Relaxed structures from a DFT study of Sc on Ga's site at the coherent twin boundary on (111) in GaSb (F-43m)

They can include metastable forms and reference structures, such as a clean host or a free molecule. Learned potentials proposed many of the starting structures, and made any amorphous part.

A guest at one site (Ga119Sb120Sc), relaxed in r2SCAN:
240
Lattice="13.009 -7.5107 0 0 15.0215 0 0 0 35.4334" pbc="T T T"
Sb 6.506 -3.756 2.636
Sb 10.842 -3.756 2.637
Sb 0.001 0 2.638
Sb 4.337 0 2.637
Sb 8.673 0 2.627
Sb 2.169 3.755 2.637
Sb 6.505 3.755 2.635
Sb 10.842 3.756 2.637
Sb 0.001 7.512 2.635
Sb 4.337 7.511 2.627
Sb 8.674 7.511 2.637
Sb 2.169 11.267 2.637
Ga 8.674 -5.007 3.52
Ga 2.169 -1.251 3.522
Ga 6.508 -1.25 3.513
Ga 10.84 -1.25 3.513
Ga 0.001 2.504 3.522
Ga 4.338 2.504 3.52
Ga 8.674 2.501 3.513
Ga 2.172 6.261 3.513
Ga 6.503 6.261 3.513
Ga 10.842 6.26 3.522
Ga 0.001 10.015 3.52
Ga 4.338 10.012 3.513
Sb 8.673 -5.007 6.172
Sb 2.17 -1.252 6.175
Sb 6.511 -1.25 6.164
Sb 10.836 -1.246 6.164
Sb 0 2.506 6.175
Sb 4.335 2.503 6.172
Sb 8.67 2.498 6.164
Sb 2.172 6.264 6.164
Sb 6.498 6.261 6.164
Sb 10.839 6.258 6.175
Sb 0 10.016 6.172
Sb 4.338 10.008 6.164
Ga 4.347 -2.509 7.039
Ga 0 5.02 7.039
Ga 8.662 5.002 7.039
Ga 10.841 -6.258 7.065
Ga 8.675 -2.504 7.06
Ga 2.169 1.253 7.065
Ga 6.503 1.251 7.06
Ga 10.841 1.255 7.06
Ga 4.335 5.007 7.06
Ga 2.169 8.765 7.06
Ga 6.507 8.762 7.06
Ga 0 12.518 7.064
Sb 10.839 -6.258 9.736
Sb 4.358 -2.517 9.703
Sb 8.674 -2.504 9.732
Sb 13.008 -2.478 9.704
Sb 6.501 1.25 9.732
Sb 2.167 1.252 9.736
Sb 10.838 1.255 9.733
Sb 4.332 5.007 9.732
Sb 8.649 4.994 9.704
Sb 13.008 5.007 9.736
Sb 2.168 8.766 9.732
Sb 6.505 8.76 9.733
Ga 8.67 -5.007 10.625
Ga 13.007 -4.972 10.587
Ga 6.506 -1.253 10.621
Ga 10.838 -1.248 10.621
Ga 4.335 2.504 10.624
Ga 8.668 2.5 10.621
Ga 13.007 2.503 10.624
Ga 10.808 6.241 10.587
Ga 2.167 6.263 10.621
Ga 6.498 6.257 10.621
Ga 4.337 10.011 10.621
Ga 2.197 13.751 10.586
Sb 13.007 -4.867 13.227
Sb 2.287 -1.321 13.227
Sb 10.719 6.189 13.227
Sb 8.675 -5.009 13.278
Sb 6.532 -1.261 13.275
Sb 10.832 -1.221 13.275
Sb 4.332 2.502 13.277
Sb 8.648 2.484 13.275
Sb 2.173 6.289 13.275
Sb 6.474 6.25 13.275
Sb -0.001 10.018 13.278
Sb 4.357 9.994 13.275
Sc 13.008 -7.51 14.166
Ga 6.509 -3.759 14.166
Ga 10.821 -3.711 14.161
Ga 4.381 -0.006 14.161
Ga 8.67 0.001 14.17
Ga 13.007 0.007 14.165
Ga 10.81 3.718 14.161
Ga 2.185 3.799 14.161
Ga 6.497 3.752 14.166
Ga 4.335 7.511 14.17
Ga 8.625 7.504 14.161
Ga 2.195 11.229 14.161
Sb 6.505 -3.757 16.821
Sb 10.84 -3.755 16.821
Sb 4.335 -0.001 16.821
Sb 8.671 -0.001 16.825
Sb 13.007 0.002 16.821
Sb 2.166 3.755 16.821
Sb 6.502 3.754 16.821
Sb 10.839 3.755 16.821
Sb 4.335 7.51 16.825
Sb 8.671 7.51 16.821
Sb 2.168 11.266 16.821
Sb 13.007 7.51 16.973
Ga 4.336 -2.505 17.706
Ga 8.672 -2.506 17.707
Ga 13.007 -2.502 17.706
Ga 6.501 1.25 17.707
Ga 10.838 1.253 17.707
Ga 4.333 5.005 17.708
Ga 8.669 5.006 17.706
Ga 2.166 8.764 17.707
Ga 6.504 8.761 17.707
Ga 10.818 -6.247 17.752
Ga 2.187 1.263 17.752
Ga 13.007 4.982 17.753
Sb 10.821 -6.249 20.396
Sb 4.336 -2.505 20.361
Sb 8.669 -2.503 20.364
Sb 10.84 1.248 20.364
Sb 2.184 1.262 20.396
Sb 6.505 1.253 20.364
Sb -0.001 5.007 20.361
Sb 4.337 5.007 20.364
Sb 8.671 5.006 20.361
Sb 13.008 4.986 20.397
Sb 2.166 8.76 20.364
Sb 6.501 8.764 20.364
Ga 6.502 -1.251 21.247
Ga 10.838 -1.255 21.247
Ga 8.673 2.503 21.247
Ga 2.167 6.256 21.247
Ga 6.504 6.26 21.247
Ga 4.332 10.013 21.247
Ga 13.007 -5.005 21.25
Ga 4.349 2.511 21.266
Ga 13.007 2.485 21.267
Ga 10.836 6.257 21.25
Ga 8.655 10.022 21.267
Ga 2.169 13.767 21.25
Sb 8.665 -5.004 23.914
Sb 2.169 -1.253 23.903
Sb 6.504 -1.252 23.9
Sb 10.84 -1.253 23.9
Sb 0 2.505 23.903
Sb 4.343 2.507 23.914
Sb 8.673 2.503 23.9
Sb 2.168 6.258 23.9
Sb 6.505 6.259 23.9
Sb 10.839 6.258 23.903
Sb 0 10.006 23.914
Sb 4.335 10.014 23.9
Ga 6.498 -3.753 24.795
Ga 10.839 -3.755 24.79
Ga -0.001 -0.001 24.787
Ga 4.337 -0.001 24.79
Ga 8.672 -0.001 24.788
Ga 2.168 3.756 24.79
Ga 6.509 3.758 24.795
Ga 10.839 3.753 24.79
Ga -0.001 7.503 24.796
Ga 4.335 7.51 24.788
Ga 8.67 7.51 24.791
Ga 2.168 11.264 24.79
Sb 6.503 -3.754 27.464
Sb 10.842 -3.755 27.461
Sb 0.001 0 27.459
Sb 4.338 -0.001 27.461
Sb 8.674 0 27.46
Sb 2.169 3.755 27.461
Sb 6.508 3.756 27.464
Sb 10.842 3.755 27.461
Sb 0.001 7.507 27.465
Sb 4.338 7.51 27.46
Sb 8.674 7.51 27.461
Sb 2.17 11.266 27.461
Ga 8.674 -5.007 28.346
Ga 2.17 -1.252 28.347
Ga 6.507 -1.25 28.349
Ga 10.842 -1.252 28.349
Ga 0.002 2.503 28.347
Ga 4.339 2.504 28.346
Ga 8.676 2.503 28.349
Ga 2.171 6.258 28.349
Ga 6.506 6.26 28.349
Ga 10.843 6.259 28.347
Ga 0.002 10.014 28.346
Ga 4.337 10.014 28.349
Sb 8.674 -5.008 30.996
Sb 2.169 -1.252 30.997
Sb 6.506 -1.252 30.999
Sb 10.842 -1.252 30.999
Sb 0.001 2.503 30.997
Sb 4.337 2.503 30.996
Sb 8.674 2.503 30.999
Sb 2.17 6.258 30.999
Sb 6.506 6.259 30.999
Sb 10.842 6.258 30.998
Sb 0.001 10.014 30.996
Sb 4.337 10.013 30.999
Ga 10.843 -6.259 31.88
Ga 4.338 -2.504 31.88
Ga 8.675 -2.505 31.879
Ga 2.17 1.251 31.88
Ga 6.505 1.252 31.879
Ga 10.844 1.252 31.879
Ga 0.002 5.007 31.88
Ga 4.338 5.006 31.879
Ga 8.675 5.007 31.88
Ga 2.169 8.763 31.879
Ga 6.507 8.763 31.879
Ga 0.002 12.518 31.88
Sb 10.843 -6.259 34.533
Sb 4.338 -2.504 34.534
Sb 8.674 -2.505 34.532
Sb 2.169 1.251 34.533
Sb 6.505 1.252 34.532
Sb 10.843 1.253 34.532
Sb 0.001 5.007 34.534
Sb 4.337 5.006 34.532
Sb 8.674 5.007 34.534
Sb 2.169 8.763 34.532
Sb 6.507 8.763 34.532
Sb 0.001 12.518 34.533
Ga 6.507 -3.756 35.416
Ga 10.843 -3.756 35.417
Ga 0.002 0 35.418
Ga 4.338 0 35.417
Ga 8.675 0 35.409
Ga 2.17 3.755 35.417
Ga 6.506 3.755 35.416
Ga 10.843 3.756 35.417
Ga 0.002 7.511 35.416
Ga 4.338 7.511 35.409
Ga 8.675 7.511 35.417
Ga 2.17 11.267 35.417

A guest at one site (Ga119Sb120Sc), relaxed in r2SCAN:
240
Lattice="13.009 -7.5107 0 0 15.0215 0 0 0 35.4334" pbc="T T T"
Sb 6.504 -3.754 2.643
Sb 10.841 -3.756 2.643
Sb 4.337 0.001 2.643
Sb 8.674 0 2.647
Sb 2.17 3.755 2.644
Sb 6.507 3.756 2.644
Sb 10.842 3.755 2.643
Sb 0.001 7.509 2.643
Sb 4.337 7.511 2.647
Sb 8.674 7.512 2.643
Sb 2.168 11.266 2.643
Sb 0.001 0 2.797
Ga 8.672 -5.006 3.528
Ga 6.504 -1.25 3.529
Ga 10.842 -1.254 3.529
Ga 4.339 2.505 3.529
Ga 8.676 2.505 3.529
Ga 2.17 6.257 3.529
Ga 6.508 6.26 3.529
Ga 0.001 10.013 3.528
Ga 4.336 10.016 3.529
Ga 2.191 -1.264 3.575
Ga 0.001 2.528 3.575
Ga 10.821 6.247 3.575
Sb 8.672 -5.007 6.182
Sb 2.187 -1.262 6.216
Sb 6.507 -1.254 6.184
Sb 10.842 -1.249 6.184
Sb 0 2.525 6.216
Sb 4.337 2.504 6.183
Sb 8.67 2.503 6.184
Sb 10.823 6.249 6.216
Sb 2.168 6.261 6.184
Sb 6.503 6.257 6.184
Sb 0 10.013 6.183
Sb 4.339 10.014 6.184
Ga 10.839 -6.257 7.075
Ga 4.353 -2.512 7.092
Ga 8.676 -2.503 7.072
Ga 6.505 1.25 7.072
Ga 2.172 1.254 7.075
Ga 10.84 1.254 7.072
Ga 0.001 5.025 7.092
Ga 4.335 5.008 7.072
Ga 8.658 4.999 7.092
Ga 2.171 8.765 7.072
Ga 6.506 8.76 7.072
Ga 0.001 12.515 7.075
Sb 10.839 -6.258 9.747
Sb 8.674 -2.503 9.744
Sb 2.169 1.252 9.747
Sb 6.503 1.251 9.744
Sb 10.84 1.253 9.744
Sb 4.335 5.007 9.744
Sb 2.169 8.764 9.744
Sb 6.505 8.761 9.744
Sb 0 12.516 9.747
Sb 4.342 -2.507 9.758
Sb 0 5.014 9.758
Sb 8.666 5.004 9.758
Ga 8.671 -5.007 10.633
Ga 2.168 -1.253 10.632
Ga 6.508 -1.251 10.637
Ga 10.837 -1.249 10.637
Ga -0.001 2.504 10.632
Ga 4.336 2.504 10.633
Ga 8.67 2.499 10.637
Ga 2.17 6.262 10.637
Ga 6.499 6.259 10.637
Ga 10.839 6.258 10.632
Ga -0.001 10.013 10.633
Ga 4.337 10.01 10.636
Sb 8.672 -5.006 13.283
Sb 2.168 -1.252 13.283
Sb 6.506 -1.251 13.286
Sb 10.839 -1.25 13.286
Sb 0 2.504 13.283
Sb 4.337 2.504 13.283
Sb 8.673 2.502 13.286
Sb 2.17 6.26 13.286
Sb 6.503 6.26 13.286
Sb 10.841 6.259 13.283
Sb 0 10.014 13.283
Sb 4.337 10.013 13.286
Ga 6.504 -3.755 14.166
Ga 10.84 -3.755 14.165
Ga 0 0 14.165
Ga 4.336 0 14.165
Ga 8.672 0 14.171
Ga 2.168 3.755 14.165
Ga 6.504 3.756 14.166
Ga 10.841 3.755 14.165
Ga 0 7.51 14.166
Ga 4.336 7.511 14.171
Ga 8.672 7.511 14.165
Ga 2.168 11.266 14.165
Sb 6.504 -3.755 16.819
Sb 10.841 -3.755 16.819
Sb 0 0 16.819
Sb 4.336 0.001 16.819
Sb 8.673 0 16.823
Sb 2.168 3.755 16.819
Sb 6.505 3.756 16.819
Sb 10.841 3.756 16.819
Sb 0 7.51 16.819
Sb 4.336 7.511 16.823
Sb 8.673 7.511 16.819
Sb 2.168 11.266 16.818
Ga 10.84 -6.259 17.702
Ga 4.335 -2.503 17.702
Ga 8.672 -2.505 17.702
Ga 2.168 1.252 17.702
Ga 6.503 1.253 17.702
Ga 10.841 1.252 17.702
Ga -0.001 5.007 17.702
Ga 4.336 5.006 17.702
Ga 8.673 5.007 17.702
Ga 2.167 8.763 17.702
Ga 6.505 8.763 17.702
Ga 0 12.518 17.702
Sb 10.841 -6.259 20.355
Sb 4.336 -2.503 20.355
Sb 8.672 -2.504 20.355
Sb 2.168 1.252 20.355
Sb 6.504 1.253 20.355
Sb 10.842 1.252 20.355
Sb 0 5.007 20.356
Sb 4.337 5.006 20.355
Sb 8.673 5.007 20.355
Sb 2.167 8.762 20.355
Sb 6.505 8.764 20.355
Sb 0 12.518 20.355
Ga 8.672 -5.008 21.239
Ga 2.167 -1.252 21.238
Ga 6.504 -1.251 21.236
Ga 10.839 -1.253 21.236
Ga -0.001 2.503 21.238
Ga 4.335 2.503 21.239
Ga 8.673 2.503 21.236
Ga 2.168 6.258 21.236
Ga 6.504 6.26 21.236
Ga 10.841 6.259 21.238
Ga -0.001 10.014 21.239
Ga 4.335 10.013 21.235
Sb 8.672 -5.006 23.891
Sb 2.168 -1.251 23.89
Sb 10.839 -1.253 23.887
Sb 6.505 -1.25 23.887
Sb 0 2.503 23.89
Sb 4.338 2.504 23.891
Sb 8.675 2.503 23.887
Sb 2.17 6.258 23.887
Sb 6.505 6.261 23.887
Sb 10.842 6.259 23.89
Sb 0 10.013 23.891
Sb 4.335 10.013 23.887
Ga 6.5 -3.753 24.77
Ga 10.841 -3.756 24.776
Ga 0 0 24.78
Ga 4.336 -0.001 24.776
Ga 8.672 0 24.778
Ga 2.167 3.755 24.776
Ga 6.508 3.758 24.77
Ga 10.84 3.755 24.776
Ga -0.001 7.506 24.771
Ga 4.336 7.51 24.778
Ga 8.672 7.51 24.776
Ga 2.168 11.266 24.776
Sb 10.841 -3.756 27.447
Sb 6.495 -3.749 27.439
Sb 4.337 0.001 27.447
Sb 8.674 0 27.45
Sb 2.17 3.755 27.447
Sb 6.516 3.762 27.439
Sb 10.843 3.755 27.447
Sb 0.001 7.499 27.439
Sb 4.337 7.511 27.45
Sb 8.674 7.512 27.447
Sb 2.168 11.266 27.447
Sb 0.001 0 27.452
Ga 8.662 -4.999 28.316
Ga 2.17 -1.252 28.339
Ga 10.841 -1.254 28.337
Ga 6.504 -1.249 28.337
Ga 0.002 2.505 28.34
Ga 4.35 2.511 28.316
Ga 8.677 2.504 28.337
Ga 2.171 6.257 28.337
Ga 6.507 6.262 28.337
Ga 10.842 6.259 28.339
Ga 0.002 10.001 28.316
Ga 4.335 10.015 28.337
Sb 8.65 -4.995 30.96
Sb 2.169 -1.253 30.991
Sb 6.502 -1.25 30.989
Sb 10.841 -1.255 30.989
Sb 0 2.504 30.991
Sb 4.358 2.516 30.96
Sb 8.675 2.504 30.989
Sb 2.169 6.256 30.989
Sb 6.507 6.26 30.989
Sb 10.84 6.258 30.991
Sb 0 9.988 30.96
Sb 4.334 10.015 30.989
Ga 10.811 -6.241 31.837
Ga 2.199 1.269 31.837
Ga 0.001 12.483 31.837
Ga 4.337 -2.504 31.877
Ga 8.671 -2.501 31.873
Ga 10.84 1.248 31.873
Ga 6.509 1.253 31.873
Ga 0.001 5.007 31.877
Ga 4.34 5.01 31.873
Ga 8.673 5.007 31.877
Ga 2.17 8.759 31.873
Ga 6.501 8.763 31.873
Sb 10.721 -6.19 34.48
Sb 4.333 -2.502 34.533
Sb 8.651 -2.483 34.53
Sb 10.835 1.223 34.531
Sb 2.288 1.32 34.48
Sb 6.533 1.261 34.53
Sb 0 5.003 34.533
Sb 4.359 5.026 34.53
Sb 8.676 5.008 34.533
Sb 2.175 8.733 34.53
Sb 6.476 8.772 34.53
Sb 0.001 12.38 34.48
Ga 6.499 -3.752 35.421
Ga 10.812 -3.718 35.416
Sc 0 0 35.424
Ga 4.383 0.006 35.416
Ga 8.673 0 35.426
Ga 10.824 3.713 35.417
Ga 2.197 3.791 35.417
Ga 6.511 3.759 35.422
Ga 0.001 7.503 35.421
Ga 4.337 7.51 35.426
Ga 8.627 7.517 35.416
Ga 2.186 11.222 35.416
